Relaxed structures: Immm K2PtS2(011) on P-3m1 La2O3(01-11)

4 cells of K2PtS2(011) on 3 of La2O3(01-11), with [100] along [1-213]; the film is strained by +1.0% and −3.8% in the plane and +1.4% along its normal. The learned potential PET-MAD placed the film on the substrate, for up to three pairs of terminations. DFT then relaxed up to 6 Å on each side of the interface, with the rest of the substrate held and the rest of the film rigid, and the same atoms of each slab alone.

The interface (32 K, 42 La, 63 O, 16 Pt and 32 S atoms), relaxed in r2SCAN+rVV10:
185
Lattice="-1.9621 6.9629 0 -11.7723 0 0 0 0 56" pbc="T T F"
O -9.812 5.966 7.021
O -5.888 5.966 7.021
O -1.964 5.966 7.021
La -11.777 4.836 7.606
La -7.853 4.836 7.606
La -3.929 4.836 7.606
O -9.805 2.831 8.031
O -5.881 2.831 8.031
O -1.957 2.831 8.031
La -11.774 1.047 8.165
La -7.85 1.047 8.165
La -3.926 1.047 8.165
O -11.772 6.905 8.812
O -7.848 6.905 8.812
O -3.924 6.905 8.812
O -11.771 4.345 9.88
O -7.847 4.345 9.88
O -3.923 4.345 9.88
La -9.811 3.181 10.502
La -5.887 3.181 10.502
La -1.963 3.181 10.502
O -11.774 1.306 10.711
O -7.85 1.306 10.711
O -3.925 1.306 10.711
La -11.772 6.434 11.093
La -7.848 6.434 11.093
La -3.924 6.434 11.093
O -9.808 5.313 11.735
O -5.884 5.313 11.735
O -1.96 5.313 11.735
O -9.81 2.653 12.829
O -5.886 2.653 12.829
O -1.962 2.653 12.829
La -11.772 1.525 13.496
La -7.848 1.525 13.496
La -3.924 1.525 13.496
O -11.772 6.634 13.758
O -7.848 6.634 13.758
O -3.924 6.634 13.758
La -9.81 4.781 14.019
La -5.886 4.781 14.019
La -1.962 4.781 14.019
O -11.772 3.653 14.686
O -7.848 3.653 14.686
O -3.924 3.653 14.686
O -11.772 0.994 15.795
O -7.848 0.994 15.795
O -3.924 0.994 15.795
La -11.772 6.83 16.463
La -7.848 6.83 16.463
La -3.924 6.83 16.463
O -9.81 4.976 16.724
O -5.886 4.976 16.724
O -1.962 4.976 16.724
La -11.772 3.122 16.985
La -7.848 3.122 16.985
La -3.924 3.122 16.985
O -9.81 1.995 17.652
O -5.886 1.995 17.652
O -1.962 1.995 17.652
O -11.772 6.298 18.761
O -7.848 6.298 18.761
O -3.924 6.298 18.761
La -9.81 5.171 19.429
La -5.886 5.171 19.429
La -1.962 5.171 19.429
O -11.772 3.317 19.69
O -7.848 3.317 19.69
O -3.924 3.317 19.69
La -9.81 1.463 19.951
La -5.886 1.463 19.951
La -1.962 1.463 19.951
O -11.772 0.336 20.619
O -7.848 0.336 20.619
O -3.924 0.336 20.619
O -9.861 4.63 21.72
O -5.872 4.595 21.702
O -1.927 4.629 21.74
La -7.869 3.482 22.322
La -3.908 3.508 22.389
La -11.764 3.494 22.451
O -9.848 1.602 22.669
O -5.871 1.662 22.716
O -1.927 1.665 22.781
La -5.863 6.732 22.923
La -9.856 6.775 22.933
La -1.949 6.752 22.976
O -7.875 5.59 23.466
O -3.906 5.584 23.599
O -11.77 5.629 23.729
O -7.9 2.92 24.569
O -3.919 3.002 24.682
O -11.708 2.959 24.752
La -5.883 1.865 25.255
La -1.97 1.872 25.336
O -3.984 0.009 25.36
La -9.776 1.854 25.486
O -7.696 0.092 25.576
O -0.217 0.143 25.673
La -7.824 5.1 25.684
La -3.99 5.046 25.916
La -11.678 5.01 26.006
O -6.012 3.868 26.426
O -9.675 3.897 26.468
O -1.927 3.944 26.532
K -6.833 0.634 28.628
K -0.772 0.654 28.595
K -7.693 4.017 28.784
S -3.848 1.619 28.937
S -9.687 1.635 29.013
K -1.906 4.004 29.063
S -10.663 5.197 29.08
S -4.619 5.228 29.135
Pt -10.919 3.195 30.328
Pt -5.016 3.188 30.297
Pt -6.051 6.667 30.302
Pt -11.925 6.671 30.377
S -5.45 1.209 31.521
S -11.302 1.238 31.606
S -6.317 4.686 31.613
S -12.173 4.694 31.682
K -2.491 2.138 32.135
K -8.354 2.171 32.132
K -9.263 5.664 32.101
K -3.396 5.676 32.119
K -11.567 3.026 34.295
K -5.681 3.026 34.295
K -12.548 6.507 34.295
K -6.662 6.507 34.295
S -7.616 0.491 34.811
S -1.73 0.491 34.811
S -8.597 3.973 34.811
S -2.711 3.973 34.811
Pt -8.966 1.978 36.051
Pt -3.079 1.978 36.051
Pt -9.946 5.459 36.051
Pt -4.06 5.459 36.051
S -10.321 3.462 37.288
S -4.434 3.462 37.288
S -11.302 6.944 37.288
S -5.416 6.944 37.288
K -6.371 0.928 37.811
K -0.485 0.928 37.811
K -7.352 4.409 37.811
K -1.466 4.409 37.811
K -9.62 1.755 39.998
K -3.734 1.755 39.998
K -10.601 5.236 39.998
K -4.715 5.236 39.998
S -6.65 2.702 40.513
S -0.764 2.702 40.513
S -7.631 6.183 40.513
S -1.745 6.183 40.513
Pt -7.019 0.707 41.753
Pt -1.133 0.707 41.753
Pt -8 4.188 41.753
Pt -2.114 4.188 41.753
S -8.374 2.192 42.989
S -2.488 2.192 42.989
S -9.355 5.673 42.989
S -3.469 5.673 42.989
K -11.291 3.138 43.513
K -5.405 3.138 43.513
K -12.273 6.62 43.513
K -6.386 6.62 43.513
K -7.647 0.507 45.646
K -1.761 0.507 45.646
K -8.628 3.989 45.646
K -2.742 3.989 45.646
S -10.572 1.48 46.179
S -4.686 1.48 46.179
S -11.553 4.961 46.179
S -5.667 4.961 46.179
Pt -11.927 2.972 47.418
Pt -6.041 2.972 47.418
Pt -12.908 6.453 47.418
Pt -7.022 6.453 47.418
S -6.367 0.995 48.68
S -0.481 0.995 48.68
S -7.348 4.476 48.68
S -1.462 4.476 48.68
K -9.249 2.016 49.082
K -3.363 2.016 49.082
K -10.231 5.498 49.082
K -4.344 5.498 49.082

The strained slab of Immm K2PtS2(011) alone (32 K, 16 Pt and 32 S atoms), relaxed in r2SCAN+rVV10:
80
Lattice="-1.9621 6.9629 0 -11.7723 0 0 0 0 33.6" pbc="T T F"
K -6.706 0.704 6.637
K -0.819 0.705 6.635
K -7.686 4.185 6.636
K -1.8 4.186 6.637
S -9.597 1.715 6.983
S -3.711 1.715 6.982
S -10.578 5.197 6.984
S -4.692 5.197 6.983
Pt -10.902 3.22 8.256
Pt -5.016 3.22 8.255
Pt -11.884 6.702 8.256
Pt -5.997 6.702 8.255
S -11.267 1.235 9.509
S -5.38 1.235 9.509
S -12.247 4.716 9.51
S -6.361 4.717 9.509
K -8.317 2.201 10.038
K -2.431 2.2 10.04
K -9.298 5.682 10.041
K -3.413 5.682 10.04
K -11.54 3.058 12.197
K -5.653 3.058 12.197
K -12.521 6.54 12.197
K -6.635 6.54 12.197
S -7.589 0.524 12.713
S -1.703 0.524 12.713
S -8.57 4.005 12.713
S -2.684 4.005 12.713
Pt -8.938 2.01 13.953
Pt -3.052 2.01 13.953
Pt -9.919 5.492 13.953
Pt -4.033 5.492 13.953
S -9.312 0.013 15.189
S -3.426 0.013 15.189
S -10.293 3.495 15.189
S -4.407 3.495 15.189
K -6.344 0.96 15.713
K -0.458 0.96 15.713
K -7.325 4.442 15.713
K -1.439 4.442 15.713
K -9.593 1.787 17.899
K -3.707 1.787 17.899
K -10.574 5.269 17.899
K -4.688 5.269 17.899
S -12.509 2.734 18.415
S -6.623 2.734 18.415
S -13.49 6.216 18.415
S -7.604 6.216 18.415
Pt -6.992 0.739 19.655
Pt -1.105 0.739 19.655
Pt -7.973 4.221 19.655
Pt -2.086 4.221 19.655
S -8.347 2.224 20.891
S -2.46 2.224 20.891
S -9.328 5.705 20.891
S -3.442 5.705 20.891
K -11.264 3.171 21.415
K -5.378 3.171 21.415
K -12.245 6.652 21.415
K -6.359 6.652 21.415
K -7.62 0.54 23.548
K -1.734 0.54 23.548
K -8.601 4.021 23.548
K -2.715 4.021 23.548
S -10.544 1.512 24.08
S -4.658 1.512 24.08
S -11.525 4.994 24.08
S -5.639 4.994 24.08
Pt -11.9 3.004 25.32
Pt -6.014 3.004 25.32
Pt -12.881 6.486 25.32
Pt -6.995 6.486 25.32
S -6.34 1.028 26.582
S -0.454 1.028 26.582
S -7.321 4.509 26.582
S -1.435 4.509 26.582
K -9.222 2.049 26.983
K -3.336 2.049 26.983
K -10.203 5.53 26.983
K -4.317 5.53 26.983
